Relaxed structures: P-31c Ti6O(10-10) on I4/m Ti5Se4(100)

2 cells of Ti6O(10-10) on 3 of Ti5Se4(100), with [0001] along [010]; the film is strained by +2.5% and +2.3% in the plane and −2.2% along its normal. The learned potential PET-MAD placed the film on the substrate, for up to three pairs of terminations. DFT then relaxed up to 6 Å on each side of the interface, with the rest of the substrate held and the rest of the film rigid, and the same atoms of each slab alone.

The strained slab of P-31c Ti6O(10-10) alone (12 O and 72 Ti atoms), relaxed in r2SCAN+rVV10:
84
Lattice="0 9.658 0 -10.4541 0 0 0 0 25.92" pbc="T T F"
Ti -9.493 0.783 6.676
Ti -4.266 0.783 6.676
Ti -6.065 8.451 6.701
Ti -0.838 8.451 6.701
Ti -6.977 1.021 7.935
Ti -1.75 1.021 7.935
O -10.443 2.082 7.869
O -5.215 2.082 7.869
Ti -8.855 3.359 8.024
Ti -3.628 3.359 8.024
Ti -6.801 5.735 8.016
Ti -1.573 5.735 8.016
Ti -8.551 8.233 7.97
Ti -3.324 8.233 7.97
Ti -6.03 3.378 9.334
Ti -0.803 3.378 9.334
Ti -9.663 0.8 9.39
Ti -4.436 0.8 9.39
Ti -9.595 5.718 9.39
Ti -4.368 5.718 9.39
O -7.841 6.901 9.365
O -2.614 6.901 9.365
Ti -6.118 8.161 9.391
Ti -0.891 8.161 9.391
Ti -7.043 0.833 10.797
Ti -1.815 0.833 10.797
Ti -8.681 3.347 10.784
Ti -3.454 3.347 10.784
Ti -7.022 5.641 10.8
Ti -1.795 5.641 10.8
Ti -8.623 8.185 10.837
Ti -3.396 8.185 10.837
Ti -9.575 0.852 12.235
Ti -4.348 0.852 12.235
O -7.842 2.092 12.242
O -2.615 2.092 12.242
Ti -6.11 3.338 12.236
Ti -0.883 3.338 12.236
Ti -9.659 5.625 12.242
Ti -4.432 5.625 12.242
Ti -6.019 8.21 12.235
Ti -0.792 8.21 12.235
Ti -7.043 0.799 13.681
Ti -1.816 0.799 13.681
Ti -8.633 3.382 13.685
Ti -3.405 3.382 13.685
Ti -6.963 5.682 13.683
Ti -1.736 5.682 13.683
O -5.228 6.921 13.68
O -0.001 6.921 13.68
Ti -8.724 8.168 13.682
Ti -3.497 8.168 13.682
Ti -9.632 0.806 15.127
Ti -4.405 0.806 15.127
Ti -5.998 3.333 15.102
Ti -0.771 3.333 15.102
Ti -9.654 5.677 15.119
Ti -4.427 5.677 15.119
Ti -6.083 8.166 15.123
Ti -0.856 8.166 15.123
Ti -6.937 0.857 16.55
Ti -1.71 0.857 16.55
Ti -8.715 3.319 16.523
Ti -3.488 3.319 16.523
Ti -7.068 5.618 16.532
Ti -1.841 5.618 16.532
O -10.425 2.064 16.562
O -5.198 2.064 16.562
Ti -8.672 8.199 16.634
Ti -3.445 8.199 16.634
Ti -9.395 0.982 17.949
Ti -4.168 0.982 17.949
Ti -9.6 5.776 17.923
Ti -4.372 5.776 17.923
Ti -6.201 8.084 17.874
Ti -0.974 8.084 17.874
Ti -6 3.355 17.958
Ti -0.772 3.355 17.958
O -7.869 6.896 18.043
O -2.642 6.896 18.043
Ti -8.687 3.581 19.238
Ti -3.46 3.581 19.238
Ti -6.932 5.633 19.262
Ti -1.705 5.633 19.262

The interface (12 O, 36 Se and 117 Ti atoms), relaxed in r2SCAN+rVV10:
165
Lattice="0 9.658 0 -10.4541 0 0 0 0 40.32" pbc="T T F"
Se -8.715 4.248 6.618
Se -5.23 4.248 6.618
Se -1.746 4.248 6.618
Ti -6.974 5.902 7.541
Ti -3.489 5.902 7.541
Ti -0.004 5.902 7.541
Ti -6.973 3.107 8.147
Ti -3.488 3.107 8.147
Ti -0.003 3.107 8.147
Se -8.716 7.446 8.649
Se -5.232 7.446 8.649
Se -1.747 7.446 8.649
Ti -8.715 4.814 9.28
Ti -5.23 4.814 9.28
Ti -1.745 4.814 9.28
Se -8.716 2.139 9.782
Se -5.231 2.139 9.782
Se -1.746 2.139 9.782
Ti -6.974 6.719 10.476
Ti -3.489 6.719 10.476
Ti -0.004 6.719 10.476
Ti -6.973 3.562 11.109
Ti -3.488 3.562 11.109
Ti -0.003 3.562 11.109
Se -6.97 9.093 11.442
Se -3.486 9.093 11.442
Se -0.001 9.093 11.442
Se -8.717 5.388 11.876
Se -5.232 5.388 11.876
Se -1.747 5.388 11.876
Ti -8.711 1.233 12.191
Ti -5.227 1.233 12.191
Ti -1.742 1.233 12.191
Ti -8.712 7.787 12.819
Ti -5.227 7.787 12.819
Ti -1.742 7.787 12.819
Se -6.969 2.633 13.504
Se -3.485 2.633 13.504
Se 0 2.633 13.504
Ti -6.969 0 14.059
Ti -3.485 0 14.059
Ti 0 0 14.059
Se -6.969 7.025 14.614
Se -3.485 7.025 14.614
Se 0 7.025 14.614
Ti -8.712 1.871 15.298
Ti -5.227 1.871 15.298
Ti -1.742 1.871 15.298
Ti -8.717 8.409 15.917
Ti -5.229 8.428 15.889
Ti -1.753 8.406 15.921
Se -8.716 4.27 16.246
Se -5.252 4.241 16.28
Se -1.782 4.274 16.254
Se -0.006 0.544 16.653
Se -6.974 0.552 16.666
Se -3.494 0.561 16.672
Ti -7.009 6.069 17.003
Ti -3.486 6.062 16.998
Ti -0.033 6.124 17.058
Ti -0.032 2.945 17.559
Ti -6.998 2.908 17.698
Ti -3.519 2.914 17.695
Se -5.227 7.445 18.249
Se -8.661 7.54 18.34
Se -1.878 7.53 18.361
Ti -8.662 4.856 18.82
Ti -5.31 4.747 18.88
Ti -1.837 4.867 18.858
Se -8.883 2.187 19.424
Se -1.637 2.201 19.409
Se -5.319 2.107 19.637
Ti -0.059 6.811 19.945
Ti -6.77 6.809 20.114
Ti -3.736 6.635 20.166
Ti -0.063 3.939 20.647
Ti -3.333 3.442 20.735
Ti -7.369 3.285 21.042
Se -8.614 5.612 21.283
Se -5.418 5.006 21.391
Se -1.855 5.537 21.504
Ti -10.186 1.76 22.184
Ti -5.144 1.739 22.29
Ti -8.217 9.159 22.352
Ti -3.067 9.264 22.376
Ti -5.111 7.252 22.478
Ti -10.277 6.852 22.621
Ti -3.729 4.404 23.097
Ti -9.118 4.068 23.163
O -9.36 0.637 23.651
O -4.167 0.746 23.74
Ti -7.659 1.891 23.658
Ti -2.469 1.965 23.717
Ti -1.045 4.342 23.677
Ti -6.25 4.284 23.777
Ti -7.579 6.844 23.781
Ti -2.421 6.902 23.805
Ti -0.724 9.235 23.864
Ti -5.955 9.268 23.967
Ti -10.14 2.016 25.099
Ti -4.901 2.103 25.182
Ti -10.297 6.76 25.202
Ti -5.032 6.792 25.184
Ti -8.617 9.123 25.185
Ti -3.38 9.165 25.202
O -6.748 5.621 25.286
O -1.544 5.609 25.309
Ti -3.224 4.41 25.45
Ti -8.439 4.472 25.492
Ti -7.492 2.017 26.611
Ti -2.26 2.015 26.622
Ti -5.913 4.334 26.713
Ti -0.664 4.291 26.664
Ti -7.532 6.943 26.677
Ti -2.341 6.943 26.68
Ti -5.865 9.158 26.695
Ti -0.663 9.153 26.668
O -6.701 0.785 28.113
O -1.474 0.785 28.113
Ti -10.196 2.03 28.106
Ti -4.969 2.03 28.106
Ti -8.518 4.317 28.111
Ti -3.291 4.317 28.111
Ti -10.105 6.903 28.105
Ti -4.878 6.903 28.105
Ti -8.435 9.202 28.105
Ti -3.208 9.202 28.105
Ti -7.501 2.055 29.542
Ti -2.274 2.055 29.542
Ti -5.812 4.373 29.545
Ti -0.585 4.373 29.545
O -9.314 5.613 29.545
O -4.087 5.613 29.545
Ti -7.592 6.856 29.544
Ti -2.365 6.856 29.544
Ti -5.894 9.168 29.537
Ti -0.667 9.168 29.537
Ti -10.104 2.035 30.988
Ti -4.877 2.035 30.988
Ti -8.435 4.373 30.972
Ti -3.208 4.373 30.972
Ti -10.186 6.854 30.97
Ti -4.959 6.854 30.97
Ti -8.519 9.187 30.991
Ti -3.292 9.187 30.991
Ti -7.572 2.042 32.39
Ti -2.345 2.042 32.39
Ti -5.827 9.182 32.382
Ti -0.6 9.182 32.382
O -9.312 0.782 32.487
O -4.085 0.782 32.487
Ti -5.788 4.304 32.49
Ti -0.561 4.304 32.49
Ti -7.601 6.911 32.481
Ti -2.373 6.911 32.481
Ti -10.361 1.936 33.782
Ti -5.134 1.936 33.782
Ti -8.273 4.46 33.764
Ti -3.046 4.46 33.764
O -6.696 5.607 33.816
O -1.469 5.607 33.816
Ti -10.347 6.76 33.757
Ti -5.12 6.76 33.757
Ti -8.26 9.281 33.779
Ti -3.033 9.281 33.779

The strained slab of P-31c Ti6O(10-10) alone (12 O and 72 Ti atoms), relaxed in r2SCAN+rVV10:
84
Lattice="0 9.658 0 -10.4541 0 0 0 0 25.6" pbc="T T F"
Ti -5.234 1.991 7.123
Ti -0.007 1.991 7.123
Ti -8.339 9.187 7.124
Ti -3.113 9.187 7.124
Ti -8.432 4.361 7.153
Ti -3.205 4.36 7.153
Ti -10.37 6.817 7.152
Ti -5.143 6.818 7.152
O -9.399 0.76 8.362
O -4.173 0.76 8.362
Ti -7.632 1.981 8.504
Ti -2.405 1.981 8.504
Ti -5.985 4.355 8.482
Ti -0.758 4.355 8.482
Ti -7.589 6.823 8.482
Ti -2.361 6.823 8.482
Ti -5.94 9.197 8.504
Ti -0.713 9.197 8.504
Ti -10.154 2.041 9.892
Ti -4.927 2.041 9.892
Ti -8.49 4.38 9.911
Ti -3.263 4.38 9.911
Ti -10.31 6.799 9.908
Ti -5.083 6.799 9.908
Ti -8.645 9.137 9.892
Ti -3.418 9.137 9.892
O -6.787 5.589 9.977
O -1.56 5.589 9.977
Ti -7.586 2.032 11.325
Ti -2.359 2.031 11.325
Ti -5.987 9.149 11.325
Ti -0.76 9.149 11.324
Ti -5.954 4.292 11.359
Ti -0.727 4.292 11.358
Ti -7.616 6.887 11.36
Ti -2.389 6.887 11.36
O -6.787 0.761 12.787
O -1.56 0.761 12.787
Ti -10.282 2.006 12.781
Ti -5.055 2.006 12.781
Ti -8.604 4.293 12.786
Ti -3.377 4.293 12.786
Ti -10.191 6.879 12.78
Ti -4.964 6.879 12.78
Ti -8.52 9.178 12.78
Ti -3.293 9.178 12.78
Ti -7.587 2.032 14.217
Ti -2.36 2.032 14.217
Ti -5.897 4.349 14.22
Ti -0.67 4.349 14.22
O -9.4 5.59 14.22
O -4.173 5.59 14.22
Ti -7.678 6.832 14.219
Ti -2.451 6.832 14.219
Ti -5.98 9.144 14.212
Ti -0.753 9.144 14.212
Ti -8.521 4.349 15.647
Ti -3.294 4.349 15.647
Ti -10.272 6.83 15.645
Ti -5.045 6.83 15.645
Ti -10.19 2.011 15.663
Ti -4.963 2.011 15.663
Ti -8.605 9.163 15.666
Ti -3.378 9.163 15.666
Ti -7.657 2.018 17.065
Ti -2.43 2.018 17.065
Ti -5.912 9.158 17.057
Ti -0.685 9.158 17.057
O -9.398 0.758 17.162
O -4.171 0.758 17.162
Ti -5.874 4.281 17.165
Ti -0.647 4.281 17.165
Ti -7.686 6.887 17.156
Ti -2.459 6.887 17.156
Ti -8.359 4.436 18.439
Ti -3.132 4.436 18.439
Ti -10.433 6.736 18.432
Ti -5.206 6.736 18.432
Ti -10.447 1.912 18.457
Ti -5.219 1.912 18.457
O -6.782 5.583 18.491
O -1.554 5.583 18.491
Ti -8.346 9.257 18.454
Ti -3.119 9.257 18.454

The interface (12 O, 36 Se and 117 Ti atoms), relaxed in r2SCAN+rVV10:
165
Lattice="0 9.658 0 -10.4541 0 0 0 0 40.32" pbc="T T F"
Se -8.715 4.248 6.513
Se -5.23 4.248 6.513
Se -1.746 4.248 6.513
Ti -6.974 5.902 7.436
Ti -3.489 5.902 7.436
Ti -0.004 5.902 7.436
Ti -6.973 3.107 8.042
Ti -3.488 3.107 8.042
Ti -0.003 3.107 8.042
Se -8.716 7.446 8.545
Se -5.232 7.446 8.545
Se -1.747 7.446 8.545
Ti -8.715 4.814 9.175
Ti -5.23 4.814 9.175
Ti -1.745 4.814 9.175
Se -8.716 2.139 9.678
Se -5.231 2.139 9.678
Se -1.746 2.139 9.678
Ti -6.974 6.719 10.372
Ti -3.489 6.719 10.372
Ti -0.004 6.719 10.372
Ti -6.973 3.562 11.004
Ti -3.488 3.562 11.004
Ti -0.003 3.562 11.004
Se -6.97 9.093 11.338
Se -3.486 9.093 11.338
Se -0.001 9.093 11.338
Se -8.717 5.388 11.771
Se -5.232 5.388 11.771
Se -1.747 5.388 11.771
Ti -8.711 1.233 12.087
Ti -5.227 1.233 12.087
Ti -1.742 1.233 12.087
Ti -8.712 7.787 12.714
Ti -5.227 7.787 12.714
Ti -1.742 7.787 12.714
Se -6.969 2.633 13.399
Se -3.485 2.633 13.399
Se 0 2.633 13.399
Ti -6.969 0 13.954
Ti -3.485 0 13.954
Ti 0 0 13.954
Se -6.969 7.025 14.509
Se -3.485 7.025 14.509
Se 0 7.025 14.509
Ti -8.712 1.871 15.194
Ti -5.227 1.871 15.194
Ti -1.742 1.871 15.194
Ti -8.716 8.409 15.819
Ti -5.219 8.405 15.82
Ti -1.742 8.422 15.786
Se -8.715 4.281 16.138
Se -5.201 4.269 16.158
Se -1.758 4.253 16.156
Se -6.964 0.543 16.546
Se -3.481 0.555 16.57
Se -0.008 0.556 16.559
Ti -10.422 6.094 16.913
Ti -3.505 6.059 16.896
Ti -6.959 6.118 16.954
Ti -6.943 2.946 17.46
Ti -0.021 2.929 17.53
Ti -3.485 2.906 17.612
Se -1.767 7.463 18.147
Se -5.12 7.51 18.258
Se -8.764 7.569 18.257
Ti -8.711 4.899 18.731
Ti -1.757 4.738 18.751
Ti -5.165 4.82 18.774
Se -8.649 2.22 19.202
Se -5.383 2.122 19.348
Se -1.666 2.088 19.56
Ti -6.924 6.814 19.875
Ti -0.229 6.721 19.97
Ti -3.236 6.668 20.058
Ti -7.051 3.862 20.553
Ti -10.126 3.519 20.672
Ti -3.68 3.255 20.78
Se -1.704 4.98 21.253
Se -5.128 5.533 21.334
Se -8.806 5.694 21.297
Ti -6.457 1.809 22.246
Ti -1.45 1.789 22.318
Ti -1.621 7.059 22.533
Ti -3.618 9.139 22.489
O -10.274 3.03 22.637
O -4.827 3.019 22.554
Ti -6.952 6.674 22.639
Ti -8.952 9.196 22.577
Ti -8.377 3.819 22.998
Ti -3.225 4.265 23.084
Ti -4.118 1.669 23.785
Ti -5.891 4.224 23.814
Ti -4.342 6.77 23.839
Ti -0.678 4.347 23.894
Ti -9.615 6.749 23.87
O -7.886 7.995 23.857
O -2.66 8.037 23.926
Ti -6.113 9.191 23.924
Ti -0.921 9.244 24.033
Ti -9.703 1.69 24.064
Ti -7.12 1.921 25.216
Ti -1.866 1.905 25.337
Ti -6.996 6.608 25.287
Ti -1.821 6.626 25.284
Ti -8.634 9.137 25.434
Ti -3.456 9.177 25.418
Ti -8.798 4.424 25.461
Ti -3.642 4.442 25.522
Ti -4.425 1.878 26.718
Ti -9.621 1.866 26.804
O -7.913 3.092 26.792
O -2.691 3.106 26.812
Ti -0.988 4.349 26.82
Ti -9.764 6.675 26.799
Ti -4.538 6.687 26.815
Ti -6.079 9.244 26.777
Ti -0.843 9.256 26.796
Ti -6.213 4.333 26.853
Ti -7.154 1.806 28.245
Ti -1.927 1.806 28.245
Ti -7.073 6.688 28.248
Ti -1.846 6.688 28.248
O -5.339 7.927 28.245
O -0.112 7.927 28.245
Ti -8.835 9.174 28.247
Ti -3.608 9.174 28.247
Ti -8.743 4.389 28.25
Ti -3.516 4.389 28.25
Ti -9.761 1.821 29.672
Ti -4.534 1.821 29.672
Ti -6.137 4.373 29.668
Ti -0.91 4.373 29.668
Ti -9.743 6.671 29.682
Ti -4.516 6.671 29.682
Ti -6.156 9.183 29.685
Ti -0.929 9.183 29.685
Ti -7.057 1.891 31.121
Ti -1.83 1.891 31.121
O -5.339 3.098 31.099
O -0.112 3.098 31.099
Ti -8.852 4.307 31.126
Ti -3.625 4.307 31.126
Ti -7.169 6.653 31.145
Ti -1.942 6.653 31.145
Ti -8.728 9.194 31.139
Ti -3.501 9.194 31.139
Ti -9.703 6.69 32.515
Ti -4.476 6.69 32.515
Ti -6.202 9.164 32.518
Ti -0.975 9.164 32.518
Ti -9.733 1.855 32.557
Ti -4.506 1.855 32.557
Ti -6.168 4.332 32.564
Ti -0.942 4.332 32.564
O -7.95 7.925 32.654
O -2.723 7.925 32.654
Ti -7.01 1.78 33.898
Ti -1.783 1.78 33.898
Ti -8.897 4.407 33.899
Ti -3.67 4.407 33.899
Ti -6.902 6.695 33.915
Ti -1.675 6.695 33.915
Ti -8.995 9.154 33.914
Ti -3.768 9.154 33.914

The strained slab of P-31c Ti6O(10-10) alone (12 O and 72 Ti atoms), relaxed in r2SCAN+rVV10:
84
Lattice="0 9.658 0 -10.4541 0 0 0 0 25.6" pbc="T T F"
O -5.316 3.112 7.135
O -0.089 3.112 7.135
Ti -6.909 1.964 7.171
Ti -1.682 1.964 7.171
Ti -8.95 4.261 7.173
Ti -3.724 4.261 7.173
Ti -6.867 6.756 7.17
Ti -1.639 6.756 7.17
Ti -8.997 9.123 7.169
Ti -3.77 9.123 7.169
O -7.931 7.941 8.437
O -2.704 7.941 8.437
Ti -9.664 1.814 8.456
Ti -4.437 1.814 8.456
Ti -6.196 4.408 8.457
Ti -0.969 4.408 8.457
Ti -9.697 6.712 8.537
Ti -4.47 6.712 8.537
Ti -6.166 9.17 8.536
Ti -0.939 9.17 8.536
Ti -7.062 1.875 9.949
Ti -1.835 1.875 9.949
Ti -7.148 6.675 9.947
Ti -1.921 6.675 9.947
Ti -8.715 9.207 9.948
Ti -3.488 9.207 9.948
Ti -8.8 4.35 9.951
Ti -3.573 4.35 9.951
Ti -9.644 1.865 11.371
Ti -4.417 1.865 11.371
O -7.931 3.112 11.383
O -2.704 3.112 11.383
Ti -6.219 4.36 11.373
Ti -0.992 4.36 11.373
Ti -9.779 6.651 11.374
Ti -4.552 6.651 11.374
Ti -6.085 9.23 11.371
Ti -0.858 9.23 11.371
Ti -7.134 1.819 12.819
Ti -1.907 1.819 12.819
Ti -8.724 4.402 12.824
Ti -3.497 4.402 12.824
Ti -7.054 6.701 12.822
Ti -1.827 6.701 12.822
O -5.319 7.941 12.819
O -0.092 7.941 12.819
Ti -8.815 9.187 12.821
Ti -3.588 9.187 12.821
Ti -9.741 1.834 14.246
Ti -4.514 1.834 14.246
Ti -6.118 4.386 14.242
Ti -0.891 4.386 14.242
Ti -9.723 6.685 14.256
Ti -4.496 6.685 14.256
Ti -6.137 9.196 14.259
Ti -0.91 9.196 14.259
Ti -7.038 1.904 15.695
Ti -1.811 1.904 15.695
O -5.319 3.112 15.673
O -0.092 3.112 15.673
Ti -8.833 4.32 15.7
Ti -3.606 4.32 15.7
Ti -7.149 6.666 15.719
Ti -1.922 6.666 15.719
Ti -8.709 9.207 15.713
Ti -3.482 9.207 15.713
Ti -9.714 1.868 17.131
Ti -4.487 1.868 17.131
Ti -6.149 4.345 17.137
Ti -0.922 4.345 17.137
Ti -9.683 6.703 17.089
Ti -4.456 6.703 17.089
Ti -6.183 9.177 17.092
Ti -0.956 9.177 17.092
O -7.931 7.938 17.227
O -2.704 7.938 17.227
Ti -6.991 1.793 18.472
Ti -1.764 1.793 18.472
Ti -8.877 4.42 18.473
Ti -3.651 4.42 18.473
Ti -6.882 6.709 18.489
Ti -1.655 6.709 18.489
Ti -8.976 9.167 18.488
Ti -3.749 9.167 18.488
